Relaxed structures: Fm-3m NaH(100) on Pna21 MgGeN2(010)

5 cells of NaH(100) on 2 of MgGeN2(010), with [031] along [101]; the film is strained by +3.2% and −3.0% in the plane and +0.1% along its normal. The learned potential PET-MAD placed the film on the substrate, for up to three pairs of terminations. DFT then relaxed up to 6 Å on each side of the interface, with the rest of the substrate held and the rest of the film rigid, and the same atoms of each slab alone.

The interface (24 Ge, 40 H, 24 Mg, 48 N and 40 Na atoms), relaxed in r2SCAN+rVV10:
176
Lattice="5.1618 5.4905 0 -5.1618 5.4905 0 0 0 50.4" pbc="T T F"
N -2.08 2.248 6.548
N -2.08 7.739 6.548
Mg -0.079 2.253 6.707
Mg -0.079 7.743 6.707
N -4.454 5.85 6.823
N 0.708 5.85 6.823
Ge -2.702 6.175 6.984
Ge 2.46 6.175 6.984
N -1.877 5.142 8.227
N 3.285 5.142 8.227
Mg -2.591 3.246 8.276
Mg 2.57 3.246 8.276
Ge -0.021 5.087 8.333
Ge -0.021 10.577 8.333
N 0.475 3.3 8.442
N 0.475 8.79 8.442
N 0.487 0.559 9.859
N 0.487 6.05 9.859
Ge -0.047 2.349 9.971
Mg -2.575 5.964 10.029
Mg 2.586 5.964 10.029
Ge -0.047 7.84 9.971
N -1.902 2.425 10.091
N -1.902 7.916 10.091
N 0.681 3.075 11.508
N 0.681 8.566 11.508
Ge -2.621 3.15 11.63
Ge 2.541 3.15 11.63
Mg 0 5.024 11.613
Mg 0 10.514 11.613
N -2.093 4.941 11.746
N 3.069 4.941 11.746
N -2.093 7.686 13.152
N 3.069 7.686 13.152
Mg 0 2.278 13.285
Ge -2.621 5.896 13.267
Ge 2.541 5.896 13.267
Mg 0 7.769 13.285
N -4.48 5.82 13.39
N 0.681 5.82 13.39
N -1.9 5.161 14.804
N 3.262 5.161 14.804
Mg -2.581 3.212 14.91
Mg 2.58 3.212 14.91
Ge -0.04 5.086 14.927
Ge -0.04 10.576 14.927
N 0.488 3.295 15.043
N 0.488 8.786 15.043
N 0.488 0.55 16.448
N 0.488 6.04 16.448
Ge -0.04 2.34 16.564
Mg -2.581 5.957 16.581
Mg 2.58 5.957 16.581
Ge -0.04 7.831 16.564
N -1.9 2.415 16.687
N -1.9 7.906 16.687
N 0.681 3.075 18.101
N 0.681 8.566 18.101
Ge -2.621 3.15 18.224
Ge 2.541 3.15 18.224
Mg 0 5.024 18.206
Mg 0 10.514 18.206
N -2.093 4.941 18.339
N 3.069 4.941 18.339
N -2.093 7.686 19.745
N 3.069 7.686 19.745
Mg 0 2.278 19.878
Ge -2.621 5.896 19.86
Ge 2.541 5.896 19.86
Mg 0 7.769 19.878
N -4.478 5.816 19.984
N 0.683 5.83 19.991
Mg -2.593 3.225 21.439
N -1.903 5.179 21.412
N 3.261 5.168 21.397
Mg 2.597 3.22 21.505
Ge -0.04 5.099 21.529
Ge -0.045 10.573 21.52
N 0.5 3.313 21.6
N 0.481 8.781 21.644
N 0.493 0.556 23.022
Ge -0.003 2.344 23.112
N 0.47 6.042 23.075
N -1.878 2.386 23.204
Mg 2.577 5.942 23.217
Mg -2.583 6.038 23.212
Ge -0.045 7.835 23.183
N -1.886 7.939 23.327
Ge -2.685 3.454 24.402
N 0.667 3.066 24.626
N 0.736 8.603 24.69
Ge 2.485 3.346 24.754
Mg -0.083 4.924 24.793
Mg -0.032 10.611 24.829
N -2.119 5.008 24.972
N 3.062 5.04 24.987
H -2.453 8.137 26.181
Na 1.684 6.641 26.317
H 0.206 5.115 26.719
H -4.703 5.713 26.709
Na 0.029 2.49 26.807
Na -1.508 6.498 26.906
Na -3.45 3.931 27.183
H -2.031 2.265 27.33
Na 3.801 4.474 27.257
H -0.066 8.136 27.538
H -2.175 6.955 29.448
Na 2.989 7.141 29.5
H 0.005 2.668 29.587
H -3.164 3.909 29.624
Na -1.019 4.82 29.636
H 3.961 4.873 29.553
Na -4.261 5.97 29.605
Na -0.046 8.047 29.638
Na 1.959 3.777 29.733
H 0.995 5.917 29.771
Na -0.075 2.664 32.021
Na -3.172 3.762 32.021
H 1.99 3.762 32.021
H -1.107 4.861 32.021
Na 4.055 4.861 32.021
H -4.204 5.959 32.021
Na 0.958 5.959 32.021
Na -2.139 7.057 32.021
H 3.022 7.057 32.021
H -0.074 8.155 32.021
H -0.075 2.664 34.403
H -3.172 3.762 34.403
Na 1.99 3.762 34.403
Na -1.107 4.861 34.403
H 4.055 4.861 34.403
Na -4.204 5.959 34.403
H 0.958 5.959 34.403
H -2.139 7.057 34.403
Na 3.022 7.057 34.403
Na -0.074 8.155 34.403
Na -0.075 2.664 36.784
Na -3.172 3.762 36.784
H 1.99 3.762 36.784
H -1.107 4.861 36.784
Na 4.055 4.861 36.784
H -4.204 5.959 36.784
Na 0.958 5.959 36.784
Na -2.139 7.057 36.784
H 3.022 7.057 36.784
H -0.074 8.155 36.784
H -0.075 2.664 39.165
H -3.172 3.762 39.165
Na 1.99 3.762 39.165
Na -1.107 4.861 39.165
H 4.055 4.861 39.165
Na -4.204 5.959 39.165
H 0.958 5.959 39.165
H -2.139 7.057 39.165
Na 3.022 7.057 39.165
Na -0.074 8.155 39.165
Na -0.066 2.67 41.537
Na -3.163 3.768 41.537
H 1.995 3.771 41.531
H -1.102 4.869 41.531
Na 4.063 4.866 41.537
H -4.199 5.967 41.531
Na 0.966 5.964 41.537
Na -2.131 7.062 41.537
H 3.028 7.065 41.531
H -0.069 8.164 41.531
H -0.077 2.67 43.923
H -3.174 3.768 43.923
Na 1.991 3.762 43.905
Na -1.106 4.86 43.905
H 4.053 4.866 43.923
Na -4.203 5.958 43.905
H 0.956 5.964 43.923
H -2.141 7.062 43.923
Na 3.024 7.057 43.905
Na -0.073 8.155 43.905

The strained slab of Fm-3m NaH(100) alone (40 H and 40 Na atoms), relaxed in r2SCAN+rVV10:
80
Lattice="5.1618 5.4905 0 -5.1618 5.4905 0 0 0 30.24" pbc="T T F"
Na -0.064 2.656 6.811
Na -3.161 3.763 6.81
H 1.995 3.764 6.795
H -1.101 4.866 6.794
Na 4.066 4.851 6.815
H -4.199 5.96 6.8
Na 0.965 5.953 6.806
Na -2.125 7.062 6.813
H 3.027 7.061 6.792
H -0.07 8.155 6.8
H -0.073 2.671 9.188
H -3.168 3.769 9.189
Na 1.992 3.761 9.185
Na -1.101 4.86 9.185
H 4.058 4.864 9.187
Na -4.197 5.953 9.187
H 0.959 5.963 9.187
H -2.138 7.063 9.19
Na 3.028 7.058 9.182
Na -0.071 8.154 9.188
Na -0.068 2.664 11.547
Na -3.165 3.762 11.547
H 1.997 3.762 11.547
H -1.1 4.861 11.547
Na 4.062 4.861 11.547
H -4.197 5.959 11.547
Na 0.965 5.959 11.547
Na -2.132 7.057 11.547
H 3.029 7.057 11.547
H -0.068 8.155 11.547
H -0.068 2.664 13.928
H -3.165 3.762 13.928
Na 1.997 3.762 13.928
Na -1.1 4.861 13.928
H 4.062 4.861 13.928
Na -4.197 5.959 13.928
H 0.965 5.959 13.928
H -2.132 7.057 13.928
Na 3.029 7.057 13.928
Na -0.068 8.155 13.928
Na -0.068 2.664 16.309
Na -3.165 3.762 16.309
H 1.997 3.762 16.309
H -1.1 4.861 16.309
Na 4.062 4.861 16.309
H -4.197 5.959 16.309
Na 0.965 5.959 16.309
Na -2.132 7.057 16.309
H 3.029 7.057 16.309
H -0.068 8.155 16.309
H -0.068 2.664 18.691
H -3.165 3.762 18.691
Na 1.997 3.762 18.691
Na -1.1 4.861 18.691
H 4.062 4.861 18.691
Na -4.197 5.959 18.691
H 0.965 5.959 18.691
H -2.132 7.057 18.691
Na 3.029 7.057 18.691
Na -0.068 8.155 18.691
Na -0.059 2.67 21.062
Na -3.156 3.768 21.062
H 2.002 3.771 21.056
H -1.095 4.869 21.056
Na 4.07 4.866 21.062
H -4.192 5.967 21.056
Na 0.973 5.964 21.062
Na -2.124 7.062 21.062
H 3.034 7.065 21.056
H -0.062 8.164 21.056
H -0.07 2.67 23.448
H -3.167 3.768 23.448
Na 1.998 3.762 23.431
Na -1.099 4.86 23.431
H 4.059 4.866 23.448
Na -4.196 5.958 23.431
H 0.962 5.964 23.448
H -2.135 7.062 23.448
Na 3.03 7.057 23.431
Na -0.067 8.155 23.431

The interface (24 Ge, 40 H, 24 Mg, 48 N and 40 Na atoms), relaxed in r2SCAN+rVV10:
176
Lattice="5.1618 5.4905 0 -5.1618 5.4905 0 0 0 50.4" pbc="T T F"
N 0.663 3.072 6.587
N 0.663 8.562 6.587
Mg -0.061 4.936 6.737
Mg -0.061 10.427 6.737
N -2.069 4.948 6.871
N 3.093 4.948 6.871
Ge -2.834 3.316 7.005
Ge 2.328 3.316 7.005
N -2.077 7.685 8.242
N 3.085 7.685 8.242
Mg -0.015 2.266 8.336
Mg -0.015 7.757 8.336
Ge -2.629 5.909 8.356
Ge 2.533 5.909 8.356
N -4.481 5.818 8.475
N 0.681 5.818 8.475
N -1.9 5.176 9.896
N 3.261 5.176 9.896
Mg -2.58 3.223 10.037
Mg 2.582 3.223 10.037
Ge -0.043 5.089 10.021
Ge -0.043 10.579 10.021
N 0.479 3.295 10.131
N 0.479 8.786 10.131
N 0.488 0.55 11.541
N 0.488 6.04 11.541
Ge -0.04 2.34 11.656
Mg -2.581 5.957 11.674
Mg 2.58 5.957 11.674
Ge -0.04 7.831 11.656
N -1.9 2.415 11.779
N -1.9 7.906 11.779
N 0.681 3.075 13.193
N 0.681 8.566 13.193
Ge -2.621 3.15 13.316
Ge 2.541 3.15 13.316
Mg 0 5.024 13.298
Mg 0 10.514 13.298
N -2.093 4.941 13.431
N 3.069 4.941 13.431
N -2.093 7.686 14.837
N 3.069 7.686 14.837
Mg 0 2.278 14.97
Ge -2.621 5.896 14.953
Ge 2.541 5.896 14.953
Mg 0 7.769 14.97
N -4.48 5.82 15.075
N 0.681 5.82 15.075
N -1.9 5.161 16.49
N 3.262 5.161 16.49
Mg -2.581 3.212 16.595
Mg 2.58 3.212 16.595
Ge -0.04 5.086 16.612
Ge -0.04 10.576 16.612
N 0.488 3.295 16.728
N 0.488 8.786 16.728
N 0.488 0.55 18.134
N 0.488 6.04 18.134
Ge -0.04 2.34 18.249
Ge -0.04 7.831 18.249
Mg -2.581 5.957 18.267
Mg 2.58 5.957 18.267
N -1.9 2.415 18.372
N -1.9 7.906 18.372
N 0.681 3.075 19.786
N 0.681 8.566 19.786
Ge -2.621 3.15 19.909
Ge 2.541 3.15 19.909
Mg 0 5.024 19.891
Mg 0 10.514 19.891
N -2.09 4.939 20.034
N 3.063 4.941 20.013
N -2.098 7.692 21.438
N 3.06 7.689 21.437
Ge 2.526 5.895 21.529
Mg -0.001 7.749 21.522
Mg 0.002 2.29 21.579
N -4.474 5.827 21.637
Ge -2.616 5.897 21.556
N 0.669 5.8 21.675
N 3.255 5.125 23.032
N -1.901 5.193 23.121
Mg 2.561 3.202 23.238
Ge -0.039 5.071 23.24
Ge -0.059 10.583 23.156
Mg -2.572 3.231 23.252
N 0.511 8.804 23.276
N 0.492 3.297 23.398
Ge -0.185 7.701 24.538
N 0.442 0.527 24.64
N 0.571 6.062 24.712
Ge -0.218 2.248 24.8
Mg 2.656 6.051 24.751
Mg -2.7 6.039 24.884
N -1.985 2.476 25.03
N -1.859 7.92 25.036
H 0.371 2.537 26.25
Na 1.914 3.697 26.528
H 3.183 5.304 26.508
Na 0.177 10.447 26.733
H -2.75 5.641 26.835
Na -1.592 3.815 26.968
Na -1 6.923 27.231
Na 1.806 6.668 27.276
H 0.648 8.425 27.333
H 0.252 5.039 27.572
Na -3.022 6.135 29.536
H 1.199 2.847 29.633
H -1.966 3.888 29.556
H 2.206 6.279 29.623
H -1.025 7.286 29.602
Na 1.054 8.461 29.612
H 0.059 10.642 29.582
Na -0.88 1.802 29.715
Na 3.184 4.048 29.663
Na 0.121 5.025 29.673
H -0.938 1.798 32.018
Na 1.127 2.896 32.018
Na -1.97 3.994 32.018
H 3.191 3.994 32.018
H 0.094 5.093 32.018
H -3.003 6.191 32.018
Na 2.159 6.191 32.018
Na -0.938 7.289 32.018
H 1.127 8.387 32.018
Na 0.094 10.583 32.018
Na -0.938 1.798 34.399
H 1.127 2.896 34.399
H -1.97 3.994 34.399
Na 3.191 3.994 34.399
Na 0.094 5.093 34.399
Na -3.003 6.191 34.399
H 2.159 6.191 34.399
H -0.938 7.289 34.399
Na 1.127 8.387 34.399
H 0.094 10.583 34.399
H -0.938 1.798 36.78
Na 1.127 2.896 36.78
Na -1.97 3.994 36.78
H 3.191 3.994 36.78
H 0.094 5.093 36.78
H -3.003 6.191 36.78
Na 2.159 6.191 36.78
Na -0.938 7.289 36.78
H 1.127 8.387 36.78
Na 0.094 10.583 36.78
Na -0.938 1.798 39.162
H 1.127 2.896 39.162
H -1.97 3.994 39.162
Na 3.191 3.994 39.162
Na 0.094 5.093 39.162
Na -3.003 6.191 39.162
H 2.159 6.191 39.162
H -0.938 7.289 39.162
Na 1.127 8.387 39.162
H 0.094 10.583 39.162
H -0.933 1.807 41.527
Na 1.135 2.902 41.533
Na -1.962 4 41.533
H 3.197 4.003 41.527
H 0.099 5.101 41.527
H -2.998 6.199 41.527
Na 2.167 6.196 41.533
Na -0.93 7.294 41.533
H 1.132 8.396 41.527
Na 0.103 10.589 41.533
Na -0.937 1.798 43.902
H 1.125 2.902 43.92
H -1.973 4 43.92
Na 3.192 3.994 43.902
Na 0.095 5.093 43.902
Na -3.002 6.191 43.902
H 2.157 6.196 43.92
H -0.94 7.295 43.92
Na 1.128 8.387 43.902
H 0.092 10.589 43.92
